Relaxed structures from a DFT study of Si2H6 adsorbed on Ir(111) precovered with 3.1 acac per nm²

They can include metastable forms and reference structures, such as a clean host or a free molecule. Learned potentials proposed many of the starting structures, and made any amorphous part.

A slab (C25H35Ir150O10), relaxed in rev-vdW-DF2 with the first 100 atoms held:
220
Lattice="13.643 0 0 -6.8215 11.8152 0 0 0 32.5" pbc="T T F"
Ir 1.364 0.788 6
Ir 4.093 0.788 6
Ir 6.821 0.788 6
Ir 9.55 0.788 6
Ir 12.279 0.788 6
Ir 0 3.151 6
Ir 2.729 3.151 6
Ir 5.457 3.151 6
Ir 8.186 3.151 6
Ir 10.914 3.151 6
Ir -1.364 5.514 6
Ir 1.364 5.514 6
Ir 4.093 5.514 6
Ir 6.822 5.514 6
Ir 9.55 5.514 6
Ir -2.729 7.877 6
Ir 0 7.877 6
Ir 2.729 7.877 6
Ir 5.457 7.877 6
Ir 8.186 7.877 6
Ir -4.093 10.24 6
Ir -1.364 10.24 6
Ir 1.364 10.24 6
Ir 4.093 10.24 6
Ir 6.822 10.24 6
Ir 0 0 8.228
Ir 2.729 0 8.228
Ir 5.457 0 8.228
Ir 8.186 0 8.228
Ir 10.914 0 8.228
Ir -1.364 2.363 8.228
Ir 1.364 2.363 8.228
Ir 4.093 2.363 8.228
Ir 6.822 2.363 8.228
Ir 9.55 2.363 8.228
Ir -2.729 4.726 8.228
Ir 0 4.726 8.228
Ir 2.729 4.726 8.228
Ir 5.457 4.726 8.228
Ir 8.186 4.726 8.228
Ir -4.093 7.089 8.228
Ir -1.364 7.089 8.228
Ir 1.364 7.089 8.228
Ir 4.093 7.089 8.228
Ir 6.821 7.089 8.228
Ir -5.457 9.452 8.228
Ir -2.729 9.452 8.228
Ir 0 9.452 8.228
Ir 2.729 9.452 8.228
Ir 5.457 9.452 8.228
Ir 0 1.575 10.456
Ir 2.729 1.575 10.456
Ir 5.457 1.575 10.456
Ir 8.186 1.575 10.456
Ir 10.914 1.575 10.456
Ir -1.364 3.938 10.456
Ir 1.364 3.938 10.456
Ir 4.093 3.938 10.456
Ir 6.822 3.938 10.456
Ir 9.55 3.938 10.456
Ir -2.729 6.301 10.456
Ir 0 6.301 10.456
Ir 2.729 6.301 10.456
Ir 5.457 6.301 10.456
Ir 8.186 6.301 10.456
Ir -4.093 8.665 10.456
Ir -1.364 8.665 10.456
Ir 1.364 8.665 10.456
Ir 4.093 8.665 10.456
Ir 6.821 8.665 10.456
Ir -5.457 11.027 10.456
Ir -2.729 11.027 10.456
Ir 0 11.027 10.456
Ir 2.729 11.027 10.456
Ir 5.457 11.027 10.456
Ir 1.364 0.788 12.684
Ir 4.093 0.788 12.684
Ir 6.821 0.788 12.684
Ir 9.55 0.788 12.684
Ir 12.279 0.788 12.684
Ir 0 3.151 12.684
Ir 2.729 3.151 12.684
Ir 5.457 3.151 12.684
Ir 8.186 3.151 12.684
Ir 10.914 3.151 12.684
Ir -1.364 5.514 12.684
Ir 1.364 5.514 12.684
Ir 4.093 5.514 12.684
Ir 6.822 5.514 12.684
Ir 9.55 5.514 12.684
Ir -2.729 7.877 12.684
Ir 0 7.877 12.684
Ir 2.729 7.877 12.684
Ir 5.457 7.877 12.684
Ir 8.186 7.877 12.684
Ir -4.093 10.24 12.684
Ir -1.364 10.24 12.684
Ir 1.364 10.24 12.684
Ir 4.093 10.24 12.684
Ir 6.822 10.24 12.684
Ir 5.46 0.019 14.897
Ir 8.196 0.01 14.902
Ir 10.903 0.007 14.925
Ir 1.343 2.354 14.883
Ir 4.096 2.372 14.905
Ir 6.816 2.374 14.927
Ir 9.551 2.358 14.907
Ir 12.274 2.355 14.904
Ir -2.719 4.744 14.914
Ir 0.008 4.74 14.894
Ir 2.729 4.727 14.909
Ir 5.454 4.724 14.905
Ir 8.177 4.726 14.892
Ir -4.084 7.103 14.91
Ir -1.362 7.089 14.932
Ir 1.36 7.088 14.896
Ir 4.069 7.088 14.926
Ir 6.818 7.124 14.914
Ir -2.732 9.442 14.904
Ir -0.014 9.445 14.899
Ir 5.431 9.44 14.94
Ir 2.722 9.466 14.922
Ir 8.175 9.463 14.948
Ir -4.113 11.807 14.886
Ir 6.809 11.809 14.9
Ir 2.726 1.574 17.032
Ir 8.178 6.283 17.049
Ir -0.02 11.016 17.04
Ir -2.709 11.055 17.042
Ir 5.46 1.546 17.131
Ir 8.191 1.58 17.135
Ir 10.941 1.603 17.097
Ir -1.327 3.928 17.071
Ir 1.345 3.883 17.054
Ir 4.102 3.914 17.149
Ir 6.859 3.954 17.111
Ir 9.56 3.973 17.055
Ir 2.745 6.217 17.09
Ir -2.697 6.266 17.144
Ir 5.48 6.318 17.053
Ir -4.085 8.648 17.145
Ir 4.055 8.63 17.135
Ir -1.35 8.665 17.101
Ir 1.345 8.68 17.099
Ir 6.812 8.657 17.149
Ir 2.725 11.039 17.114
Ir 5.45 11.024 17.09
Ir -5.389 11.054 17.101
Ir 0.009 1.533 17.233
Ir 0.054 6.295 17.208
O 2.251 6.022 19.061
C 1.031 6.684 19.137
C 1.333 8.211 19.132
C 5.782 11.247 19.136
O -5.504 11.571 19.09
C 0.126 0.469 19.15
O 10.765 1.802 19.239
C 8.37 1.545 19.297
O 5.216 1.598 19.292
C 4.243 3.799 19.298
O 6.628 4.197 19.281
O -3.001 6.312 19.292
C -3.936 8.535 19.287
O 3.738 8.598 19.255
O -1.554 8.915 19.255
O 6.653 8.973 19.266
O 2.436 11.119 19.284
C 5.451 4.628 19.529
C 9.629 2.258 19.581
H 0.52 8.738 19.649
C -2.719 9.331 19.558
H 4.895 11.665 19.635
C 8.406 0.139 19.711
H 7.516 2.076 19.727
H 3.358 4.279 19.732
H -4.806 9.018 19.742
C 4.447 2.442 19.82
C -3.765 7.166 19.804
C 2.624 8.479 19.819
C 6.2 10 19.826
H 6.053 6.637 20.047
H 0.91 2.23 20.122
H -0.009 5.081 20.134
H 4.293 6.305 20.21
H -2.059 11.268 20.184
C 0.12 1.483 20.283
H -0.846 2 20.328
H 10.465 4.074 20.35
C 5.299 5.889 20.333
C 0.185 6.154 20.282
H -0.773 6.685 20.334
H -3.833 11.002 20.319
H 8.662 3.995 20.392
C -2.842 10.542 20.43
C 9.594 3.428 20.517
H 0.221 10.539 20.59
H 8.164 6.421 20.806
C 0.675 11.512 20.825
H 2.856 1.496 20.856
H 6.709 0.435 21.01
C 3.771 2.06 21.107
C 9.163 6.806 21.077
H 0.723 6.282 21.242
H 0.303 0.975 21.252
C 2.639 8.496 21.324
C 6.178 9.971 21.33
H 5.445 5.623 21.4
H -2.713 10.218 21.483
H 9.623 3.04 21.554
H 9.701 6.017 21.615
H 4.415 1.396 21.7
H 3.481 2.941 21.694
H 2.774 7.456 21.669
H 9.016 7.686 21.718
H 1.687 8.858 21.732
H 6.143 8.939 21.703
H 3.476 9.096 21.702
H 7.111 10.444 21.687
H 5.341 10.561 21.728
H 1.28 11.398 21.742
